Relaxed structures: Fd-3m MgAl2O4(111) on Pbam Ca2SnO4(010)

2 cells of MgAl2O4(111) on 3 of Ca2SnO4(010), with [1-10] along [100]; the film is strained by +0.8% and −0.7% in the plane and +0.1% along its normal. The learned potential PET-MAD placed the film on the substrate, for up to three pairs of terminations. DFT then relaxed up to 6 Å on each side of the interface, with the rest of the substrate held and the rest of the film rigid, and the same atoms of each slab alone.

The interface (32 Al, 24 Ca, 16 Mg, 112 O and 12 Sn atoms), relaxed in r2SCAN+rVV10:
196
Lattice="0 5.7479 0 -9.8038 0 0 0 0 51.2" pbc="T T F"
O -6.536 1.084 6.825
O -3.268 1.084 6.825
O 0 1.084 6.825
Sn -8.171 5.712 7.436
Sn -4.903 5.712 7.436
Sn -1.635 5.712 7.436
O -6.536 4.421 7.804
O -3.268 4.421 7.804
O 0 4.421 7.804
Ca -6.536 2.467 9.006
Ca -3.268 2.467 9.006
Ca 0 2.467 9.006
O -8.171 0.795 9.261
O -4.904 0.795 9.261
O -1.635 0.795 9.261
O -8.172 3.655 10.273
O -4.904 3.655 10.273
O -1.636 3.655 10.273
Ca -6.537 5.342 10.458
Ca -3.269 5.342 10.458
Ca -0.001 5.342 10.458
O -6.536 1.569 11.705
O -3.268 1.569 11.705
O 0 1.569 11.705
Sn -8.17 2.874 12.147
Sn -4.902 2.874 12.147
Sn -1.634 2.874 12.147
O -6.536 4.179 12.622
O -3.268 4.179 12.622
O 0 4.179 12.622
Ca -6.536 0.403 13.905
Ca -3.268 0.403 13.905
Ca 0 0.403 13.905
O -8.17 2.088 14.017
O -4.902 2.088 14.017
O -1.634 2.088 14.017
O -8.17 4.962 15.116
O -4.902 4.962 15.116
O -1.634 4.962 15.116
Ca -6.536 3.277 15.228
Ca -3.268 3.277 15.228
Ca 0 3.277 15.228
O -6.536 1.305 16.511
O -3.268 1.305 16.511
O 0 1.305 16.511
Sn -8.17 0 16.987
Sn -4.902 0 16.987
Sn -1.634 0 16.987
O -6.536 4.443 17.462
O -3.268 4.443 17.462
O 0 4.443 17.462
Ca -6.536 2.471 18.745
Ca -3.268 2.471 18.745
Ca 0 2.471 18.745
O -8.17 0.786 18.857
O -4.902 0.786 18.857
O -1.634 0.786 18.857
O -4.886 3.647 19.94
O -1.635 3.651 19.943
O -8.178 3.654 19.952
Ca -6.531 5.345 20.044
Ca -3.268 5.33 20.025
Ca 0 5.337 20.037
O -3.268 1.584 21.344
O -9.799 1.584 21.351
O -6.527 1.59 21.36
Sn -4.92 2.911 21.841
Sn -1.628 2.882 21.823
Sn -8.137 2.926 21.851
O -6.507 4.234 22.174
O -3.254 4.184 22.267
O -0.025 4.181 22.26
Ca -9.713 0.441 23.427
Ca -3.312 0.449 23.39
Ca -6.543 0.388 23.53
O -8.151 2.139 23.726
O -4.896 2.171 23.756
O -1.637 2.161 23.768
O -8.16 4.968 24.512
O -4.845 5.123 24.71
O -1.639 5.168 24.652
Ca -3.33 3.444 24.842
Ca -9.684 3.468 24.809
Ca -6.587 3.429 25.26
Al -1.6 0.08 26.21
Mg -4.951 0.148 26.47
O -0.905 1.443 27.07
O -3.106 0.157 27.163
O -5.73 1.733 27.161
O -8.066 3.063 27.154
O -0.867 4.576 27.223
O -3.246 3.051 27.28
O -5.74 4.409 27.316
O -8.175 0.171 27.37
Mg -0.01 2.961 27.802
Al -7.29 1.604 28.123
Al -4.943 3.037 28.201
Al -7.313 4.492 28.203
Al -9.732 0.143 28.312
Al -2.522 1.607 28.279
Al -2.502 4.452 28.327
O -1.643 0.173 29.225
O -6.558 3.013 29.243
O -1.681 3.016 29.297
O -6.754 0.182 29.444
O -9.002 1.519 29.352
O -3.968 1.766 29.423
O -8.956 4.591 29.411
O -3.95 4.301 29.454
Mg -4.923 0.158 30.043
Mg -9.773 3.05 30.232
Al -8.146 0.17 30.647
Al -3.305 3.028 30.673
Mg -1.649 0.165 31.204
Mg -6.54 3.034 31.188
O -9.628 0.164 31.897
O -7.437 1.44 31.891
O -2.533 1.759 31.892
O -4.726 3.038 31.897
O -2.535 4.314 31.891
O -7.435 4.633 31.892
O -4.894 0.163 32.018
O -9.796 3.037 32.018
Al -6.533 0.162 32.995
Al -8.983 1.6 32.995
Al -4.083 1.6 32.994
Al -1.631 3.036 32.995
Al -8.985 4.474 32.994
Al -4.081 4.474 32.995
O -8.172 0.162 33.972
O -3.27 3.036 33.972
O -3.439 0.163 34.092
O -5.631 1.441 34.097
O -0.727 1.759 34.099
O -8.341 3.037 34.092
O -0.729 4.315 34.097
O -5.628 4.633 34.099
Mg -1.62 0.163 34.74
Mg -6.522 3.037 34.74
Al -4.899 0.163 35.323
Al -9.801 3.037 35.323
Mg -8.178 0.163 35.906
Mg -3.276 3.037 35.906
O -4.169 1.44 36.548
O -9.069 1.759 36.549
O -9.071 4.314 36.548
O -4.167 4.633 36.549
O -6.36 0.164 36.554
O -1.458 3.038 36.554
O -1.626 0.163 36.675
O -6.528 3.037 36.675
Al -3.265 0.162 37.652
Al -5.715 1.6 37.652
Al -0.815 1.6 37.651
Al -8.167 3.036 37.652
Al -5.717 4.474 37.651
Al -0.813 4.474 37.652
O -4.904 0.162 38.629
O -0.003 3.036 38.629
O -0.171 0.163 38.749
O -5.073 3.037 38.749
O -2.363 1.441 38.754
O -7.262 1.759 38.756
O -7.265 4.315 38.754
O -2.361 4.633 38.756
Mg -8.153 0.163 39.43
Mg -3.253 3.037 39.481
Al -1.601 0.164 39.976
Al -6.535 3.037 39.991
Mg -4.943 0.162 40.552
Mg -9.745 3.039 40.595
O -3.13 0.165 41.239
O -0.928 1.462 41.159
O -5.732 1.773 41.164
O -7.934 3.036 41.184
O -5.732 4.299 41.164
O -0.926 4.617 41.163
O -8.164 0.161 41.323
O -3.233 3.04 41.513
Al -2.355 1.524 42.301
Al -4.996 3.035 42.264
Al -2.358 4.555 42.302
Al -9.718 0.162 42.439
Al -7.362 1.589 42.398
Al -7.363 4.482 42.398
O -6.603 0.161 43.24
O -1.618 0.164 43.271
O -8.926 1.514 43.306
O -6.485 3.036 43.274
O -8.929 4.556 43.306
O -3.956 1.715 43.596
O -1.695 3.035 43.591
O -3.951 4.367 43.606
Mg -4.959 0.166 43.937
Mg -9.625 3.034 44.001
Al -3.212 3.037 44.383

The strained slab of Fd-3m MgAl2O4(111) alone (32 Al, 16 Mg and 64 O atoms), relaxed in r2SCAN+rVV10:
112
Lattice="0 5.7479 0 -9.8038 0 0 0 0 32" pbc="T T F"
Al -1.681 0.164 7.025
Mg -5.089 0.163 7.352
Mg -9.695 3.038 7.364
O -0.943 1.528 7.637
O -0.939 4.551 7.642
O -3.215 0.162 7.707
O -8.217 0.163 8.028
O -5.772 1.695 8.003
O -3.277 3.038 8.037
O -5.772 4.378 8.003
O -8.072 3.037 8.076
Al -7.327 1.615 8.934
Al -4.979 3.037 8.89
Al -7.327 4.459 8.934
Al -2.535 1.696 9.019
Al -2.536 4.381 9.018
Al -9.66 0.161 9.088
O -1.635 0.165 9.752
O -6.519 3.037 10.009
O -6.751 0.163 10.126
O -3.952 1.74 10.149
O -1.746 3.038 10.056
O -3.953 4.335 10.149
O -8.95 1.431 10.153
O -8.949 4.642 10.155
Mg -4.942 0.164 10.746
Mg -9.745 3.036 10.785
Al -8.14 0.164 11.353
Al -3.288 3.038 11.364
Mg -1.627 0.164 11.864
Mg -6.532 3.037 11.915
O -9.613 0.165 12.574
O -7.421 1.441 12.568
O -2.518 1.76 12.569
O -4.711 3.039 12.574
O -2.52 4.315 12.568
O -7.42 4.634 12.569
O -4.879 0.164 12.695
O -9.781 3.038 12.695
Al -6.518 0.163 13.672
Al -8.968 1.601 13.672
Al -4.068 1.601 13.671
Al -1.616 3.037 13.672
Al -8.97 4.475 13.671
Al -4.066 4.475 13.672
O -8.157 0.163 14.649
O -3.255 3.037 14.649
O -3.423 0.164 14.769
O -5.615 1.442 14.774
O -0.711 1.76 14.776
O -8.325 3.038 14.769
O -0.713 4.316 14.774
O -5.613 4.634 14.776
Mg -1.605 0.164 15.417
Mg -6.507 3.038 15.417
Al -4.884 0.164 16
Al -9.786 3.038 16
Mg -8.163 0.164 16.583
Mg -3.261 3.038 16.583
O -6.345 0.165 17.231
O -4.154 1.441 17.225
O -9.054 1.76 17.226
O -1.443 3.039 17.231
O -9.056 4.315 17.225
O -4.152 4.634 17.226
O -1.611 0.164 17.352
O -6.513 3.038 17.352
Al -3.25 0.163 18.329
Al -5.7 1.601 18.329
Al -0.8 1.601 18.328
Al -8.152 3.037 18.329
Al -5.702 4.475 18.328
Al -0.798 4.475 18.329
O -4.889 0.163 19.306
O -9.791 3.037 19.306
O -0.155 0.164 19.426
O -2.347 1.442 19.431
O -7.247 1.76 19.433
O -5.057 3.038 19.426
O -7.249 4.316 19.431
O -2.345 4.634 19.433
Mg -8.138 0.164 20.107
Mg -3.238 3.037 20.158
Al -1.585 0.165 20.653
Al -6.519 3.038 20.668
Mg -4.928 0.163 21.229
Mg -9.73 3.04 21.272
O -0.912 1.462 21.836
O -5.717 1.774 21.841
O -5.717 4.3 21.841
O -0.911 4.618 21.84
O -3.114 0.166 21.916
O -7.918 3.037 21.861
O -8.149 0.162 22
O -3.218 3.041 22.19
Al -4.981 3.036 22.941
Al -2.34 1.525 22.978
Al -2.343 4.556 22.979
Al -9.702 0.163 23.116
Al -7.347 1.589 23.075
Al -7.347 4.483 23.075
O -6.588 0.162 23.917
O -1.603 0.165 23.948
O -8.91 1.515 23.983
O -6.47 3.037 23.951
O -8.913 4.557 23.983
O -3.941 1.716 24.273
O -1.68 3.036 24.268
O -3.935 4.368 24.283
Mg -4.944 0.167 24.614
Mg -9.61 3.035 24.678
Al -3.196 3.038 25.06

The interface (32 Al, 24 Ca, 16 Mg, 112 O and 12 Sn atoms), relaxed in r2SCAN+rVV10:
196
Lattice="0 5.7479 0 -9.8038 0 0 0 0 51.2" pbc="T T F"
O -8.172 3.879 6.856
O -4.905 3.879 6.856
O -1.637 3.879 6.856
Ca -6.538 5.237 7.093
Ca -3.27 5.237 7.093
Ca -0.002 5.237 7.093
O -6.536 1.515 8.162
O -3.268 1.515 8.162
O 0 1.515 8.162
Sn -8.17 2.851 8.592
Sn -4.902 2.851 8.592
Sn -1.634 2.851 8.592
O -6.537 4.139 9.172
O -3.268 4.139 9.172
O -0.001 4.139 9.172
Ca -9.803 0.41 10.413
Ca -6.535 0.41 10.413
Ca -3.267 0.41 10.413
O -8.17 2.075 10.474
O -4.902 2.075 10.474
O -1.634 2.075 10.474
O -8.171 4.96 11.59
O -4.903 4.96 11.59
O -1.635 4.96 11.59
Ca -6.536 3.277 11.687
Ca -3.268 3.277 11.687
Ca 0 3.277 11.687
O -6.536 1.305 12.97
O -3.268 1.305 12.97
O 0 1.305 12.97
Sn -8.17 0 13.445
Sn -4.902 0 13.445
Sn -1.634 0 13.445
O -6.536 4.443 13.921
O -3.268 4.443 13.921
O 0 4.443 13.921
Ca -6.536 2.471 15.204
Ca -3.268 2.471 15.204
Ca 0 2.471 15.204
O -8.17 0.786 15.316
O -4.902 0.786 15.316
O -1.634 0.786 15.316
O -8.17 3.66 16.415
O -4.902 3.66 16.415
O -1.634 3.66 16.415
Ca -6.536 5.345 16.527
Ca -3.268 5.345 16.527
Ca 0 5.345 16.527
O -6.536 1.569 17.81
O -3.268 1.569 17.81
O 0 1.569 17.81
Sn -8.17 2.874 18.286
Sn -4.902 2.874 18.286
Sn -1.634 2.874 18.286
O -6.536 4.179 18.761
O -3.268 4.179 18.761
O 0 4.179 18.761
Ca -6.535 0.431 20.028
Ca -3.255 0.384 20.016
Ca -0.012 0.409 20.054
O -8.172 2.094 20.137
O -4.88 2.088 20.152
O -1.653 2.094 20.162
Ca -6.54 3.321 21.242
O -8.167 4.968 21.211
O -4.892 4.97 21.225
O -1.645 4.94 21.29
Ca -9.797 3.272 21.387
Ca -3.264 3.25 21.487
O -9.795 1.234 22.461
O -6.539 1.368 22.545
O -3.292 1.32 22.819
Sn -8.196 0.089 23.046
Sn -4.903 0.005 23.078
Sn -1.604 0.004 23.144
O -6.6 4.513 23.512
O -3.285 4.511 23.626
O -9.707 4.443 23.671
Ca -6.542 2.658 24.597
O -5.317 0.762 24.916
O -1.262 0.909 24.891
O -8.041 0.972 24.92
Ca -3.279 1.536 25.436
Ca -0.172 2.877 25.37
Al -6.713 0.289 26.026
Mg -0.149 0.196 26.391
O -6.003 4.685 27.011
O -5.996 1.548 27.182
O -3.268 2.999 27.204
O -0.911 4.361 27.173
O -8.168 0.17 27.263
O -3.378 0.227 27.304
O -8.312 3.062 27.264
O -0.888 1.698 27.364
Mg -5.081 3.168 27.666
Al -2.505 4.489 28.095
Al -5.001 0.228 28.255
Al -7.547 1.628 28.285
Al -2.479 1.63 28.282
Al -0.132 3.081 28.298
Al -7.547 4.51 28.253
O -6.631 0.183 29.227
O -6.71 3.092 29.276
O -1.762 3.102 29.269
O -4.198 4.593 29.268
O -1.961 0.168 29.415
O -4.153 1.489 29.387
O -8.982 4.331 29.443
O -8.96 1.81 29.471
Mg -0.119 0.197 30.015
Mg -4.975 3.059 30.176
Al -3.362 0.183 30.616
Al -8.278 3.076 30.653
Mg -6.648 0.192 31.18
Mg -1.729 3.072 31.202
O -4.819 0.194 31.873
O -2.628 1.47 31.867
O -7.528 1.789 31.868
O -9.721 3.068 31.873
O -7.53 4.344 31.867
O -2.626 4.663 31.868
O -0.085 0.193 31.994
O -4.987 3.067 31.994
Al -1.725 0.192 32.971
Al -9.078 1.63 32.97
Al -4.174 1.63 32.971
Al -6.627 3.066 32.971
Al -9.076 4.504 32.971
Al -4.176 4.504 32.97
O -3.364 0.192 33.948
O -8.265 3.066 33.948
O -8.434 0.193 34.068
O -0.822 1.471 34.073
O -5.721 1.788 34.075
O -3.532 3.067 34.068
O -5.724 4.345 34.073
O -0.82 4.662 34.075
Mg -6.615 0.193 34.716
Mg -1.713 3.067 34.716
Al -0.09 0.193 35.299
Al -4.992 3.067 35.299
Mg -3.369 0.193 35.882
Mg -8.271 3.067 35.882
O -1.551 0.194 36.53
O -9.164 1.47 36.524
O -4.26 1.789 36.525
O -6.453 3.068 36.53
O -4.262 4.344 36.524
O -9.162 4.663 36.525
O -6.621 0.193 36.651
O -1.719 3.067 36.651
Al -8.26 0.192 37.628
Al -5.81 1.63 37.627
Al -0.906 1.63 37.628
Al -3.358 3.066 37.628
Al -5.808 4.504 37.628
Al -0.908 4.504 37.627
O -0.096 0.192 38.605
O -4.998 3.066 38.605
O -5.166 0.193 38.725
O -7.358 1.471 38.73
O -2.454 1.788 38.732
O -0.264 3.067 38.725
O -2.456 4.345 38.73
O -7.355 4.662 38.732
Mg -3.345 0.192 39.406
Mg -8.248 3.066 39.457
Al -6.596 0.194 39.952
Al -1.726 3.067 39.967
Mg -0.135 0.192 40.528
Mg -4.936 3.069 40.571
O -5.923 1.491 41.135
O -0.923 1.802 41.14
O -0.923 4.329 41.14
O -5.921 4.646 41.139
O -8.125 0.195 41.215
O -3.125 3.066 41.16
O -3.355 0.191 41.299
O -8.228 3.07 41.489
Al -0.187 3.065 42.239
Al -7.35 1.554 42.277
Al -7.353 4.585 42.278
Al -4.909 0.191 42.415
Al -2.553 1.618 42.374
Al -2.554 4.511 42.374
O -6.613 0.194 43.247
O -1.794 0.19 43.216
O -1.676 3.065 43.25
O -4.117 1.543 43.282
O -4.12 4.586 43.282
O -8.951 1.744 43.572
O -6.69 3.064 43.567
O -8.946 4.397 43.582
Mg -0.15 0.195 43.913
Mg -4.816 3.064 43.977
Al -8.207 3.066 44.358

The interface (32 Al, 24 Ca, 16 Mg, 112 O and 12 Sn atoms), relaxed in r2SCAN+rVV10:
196
Lattice="0 5.7479 0 -9.8038 0 0 0 0 50.4" pbc="T T F"
O -8.17 0.706 6.693
O -4.902 0.706 6.693
O -1.634 0.706 6.693
Ca -6.535 2.175 6.696
Ca -3.267 2.175 6.696
Ca 0.001 2.175 6.696
O -8.17 3.589 7.673
O -4.902 3.589 7.673
O -1.634 3.589 7.673
Ca -6.535 5.294 7.821
Ca -3.267 5.294 7.821
Ca 0 5.294 7.821
O -6.537 1.556 9.141
O -3.269 1.556 9.141
O -0.001 1.556 9.141
Sn -8.17 2.86 9.577
Sn -4.902 2.86 9.577
Sn -1.634 2.86 9.577
O -6.536 4.165 10.051
O -3.268 4.165 10.051
O 0 4.165 10.051
Ca -6.536 0.403 11.334
Ca -3.268 0.403 11.334
Ca 0 0.403 11.334
O -8.17 2.088 11.446
O -4.902 2.088 11.446
O -1.634 2.088 11.446
O -8.17 4.962 12.545
O -4.902 4.962 12.545
O -1.634 4.962 12.545
Ca -6.536 3.277 12.657
Ca -3.268 3.277 12.657
Ca 0 3.277 12.657
O -6.536 1.305 13.941
O -3.268 1.305 13.941
O 0 1.305 13.941
Sn -8.17 0 14.416
Sn -4.902 0 14.416
Sn -1.634 0 14.416
O -6.536 4.443 14.891
O -3.268 4.443 14.891
O 0 4.443 14.891
Ca -6.536 2.471 16.174
Ca -3.268 2.471 16.174
Ca 0 2.471 16.174
O -8.17 0.786 16.286
O -4.902 0.786 16.286
O -1.634 0.786 16.286
O -8.17 3.66 17.385
O -4.902 3.66 17.385
O -1.634 3.66 17.385
Ca -6.536 5.345 17.497
Ca -3.268 5.345 17.497
Ca 0 5.345 17.497
O -6.536 1.569 18.781
O -3.268 1.569 18.781
O 0 1.569 18.781
Sn -8.17 2.874 19.256
Sn -4.902 2.874 19.256
Sn -1.634 2.874 19.256
O -9.793 4.173 19.698
O -3.291 4.171 19.708
O -6.529 4.191 19.751
Ca -9.71 0.411 20.937
Ca -3.354 0.433 20.855
O -8.157 2.094 21.115
O -4.894 2.096 21.142
O -1.65 2.108 21.144
Ca -6.556 0.356 21.173
O -1.677 5.122 21.923
Ca -6.571 3.223 22.321
Ca -3.253 3.442 22.26
O -4.934 4.97 22.346
Ca -0.013 3.315 22.413
O -8.201 4.957 22.36
O -9.601 1.334 23.54
Sn -1.557 0.375 23.627
O -6.457 1.082 23.942
O -2.875 1.9 23.904
O -6.688 4.043 24.392
O -0.384 4.63 24.362
O -3.123 4.907 24.356
Sn -5.134 5.328 24.407
Sn -8.29 5.55 24.421
Al -3.29 2.094 25.591
Mg -6.782 2.301 25.661
Mg -1.759 4.801 26.014
O -7.714 0.546 26.273
O -4.902 2.104 26.343
O -5.082 5.034 26.503
O -2.684 0.761 26.574
O -0.264 2.096 26.727
O -2.729 3.346 26.659
O -7.628 3.587 26.743
O -0.168 4.993 26.898
Al -9.239 0.685 27.649
Al -9.201 3.526 27.621
Al -6.822 4.949 27.578
Al -4.285 0.639 27.651
Al -4.289 3.534 27.686
Al -1.758 2.079 27.778
O -5.835 0.515 28.638
O -3.534 2.071 28.606
O -8.29 5.103 28.648
O -5.796 3.719 28.711
O -3.641 4.975 28.705
O -8.563 2.103 28.778
O -0.967 0.849 28.874
O -0.958 3.36 28.854
Mg -6.744 2.112 29.363
Mg -1.802 4.975 29.407
Al -0.174 2.112 30.017
Al -5.109 4.99 29.982
Mg -3.45 2.115 30.575
Mg -8.372 5 30.561
O -4.351 0.522 31.211
O -9.252 0.841 31.212
O -1.641 2.12 31.217
O -9.253 3.396 31.211
O -4.35 3.715 31.212
O -6.543 4.994 31.217
O -6.71 2.119 31.338
O -1.809 4.993 31.338
Al -5.898 0.682 32.315
Al -0.998 0.682 32.314
Al -8.35 2.118 32.315
Al -5.899 3.556 32.314
Al -0.996 3.556 32.315
Al -3.448 4.992 32.315
O -0.185 2.118 33.292
O -5.087 4.992 33.292
O -2.545 0.523 33.417
O -7.445 0.841 33.419
O -5.255 2.119 33.412
O -7.447 3.397 33.417
O -2.543 3.715 33.419
O -0.353 4.993 33.412
Mg -3.436 2.119 34.06
Mg -8.338 4.993 34.06
Al -6.715 2.119 34.643
Al -1.814 4.993 34.643
Mg -0.191 2.119 35.226
Mg -5.093 4.993 35.226
O -1.083 0.522 35.868
O -5.984 0.841 35.869
O -8.177 2.12 35.874
O -5.985 3.396 35.868
O -1.082 3.715 35.869
O -3.275 4.994 35.874
O -3.443 2.119 35.995
O -8.345 4.993 35.995
Al -7.533 0.682 36.971
Al -2.63 0.682 36.972
Al -5.082 2.118 36.972
Al -7.532 3.556 36.972
Al -2.631 3.556 36.971
Al -0.18 4.992 36.972
O -6.721 2.118 37.949
O -1.819 4.992 37.949
O -9.081 0.523 38.074
O -4.177 0.841 38.076
O -1.987 2.119 38.069
O -4.179 3.397 38.074
O -9.079 3.715 38.076
O -6.889 4.993 38.069
Mg -0.166 2.119 38.75
Mg -5.069 4.992 38.801
Al -3.417 2.12 39.296
Al -8.351 4.993 39.31
Mg -6.76 2.118 39.872
Mg -1.758 4.995 39.915
O -7.548 0.507 40.484
O -2.743 0.825 40.483
O -2.744 3.417 40.479
O -7.548 3.729 40.484
O -9.75 4.992 40.504
O -4.946 2.121 40.559
O -0.177 2.117 40.643
O -5.05 4.996 40.833
Al -4.174 0.763 41.622
Al -4.172 3.48 41.621
Al -6.812 4.991 41.583
Al -9.179 0.69 41.718
Al -9.178 3.544 41.718
Al -1.73 2.118 41.759
O -0.941 0.764 42.626
O -8.419 2.117 42.56
O -3.434 2.12 42.591
O -0.938 3.47 42.626
O -8.302 4.992 42.594
O -5.767 0.575 42.926
O -5.772 3.671 42.916
O -3.512 4.991 42.911
Mg -6.775 2.122 43.257
Mg -1.638 4.99 43.321
Al -5.028 4.993 43.703
